Relaxed surfaces of Zr3Pd15Si2 (P4/mmm)

Miller indices refer to the conventional cell with roughly a = 4.0 Å, c = 20.4 Å. A slab's termination, or an adsorbate's site, needn't be the most stable one. Unless it was free, the lattice is the bulk crystal's, which may come from another functional.

A (001) slab (15 Pd, 2 Si and 3 Zr atoms), relaxed in r2SCAN with the first 8 atoms held:
20
Lattice="3.9772 0 0 0 3.9772 0 0 0 32.6785" pbc="T T F"
Si 1.989 1.989 12.859
Pd 1.989 0 14.321
Pd 0 1.989 14.321
Zr 0 0 16.339
Pd 1.989 1.989 16.339
Pd 1.989 0 18.358
Pd 0 1.989 18.358
Si 1.989 1.989 19.82
Pd 1.989 0 7.517
Pd 0 1.989 7.517
Zr 0 0 9.343
Pd 1.989 1.989 9.438
Pd 1.989 0 11.463
Pd 0 1.989 11.463
Pd 1.989 0 21.216
Pd 0 1.989 21.216
Pd 1.989 1.989 23.24
Zr 0 0 23.336
Pd 1.989 0 25.161
Pd 0 1.989 25.161
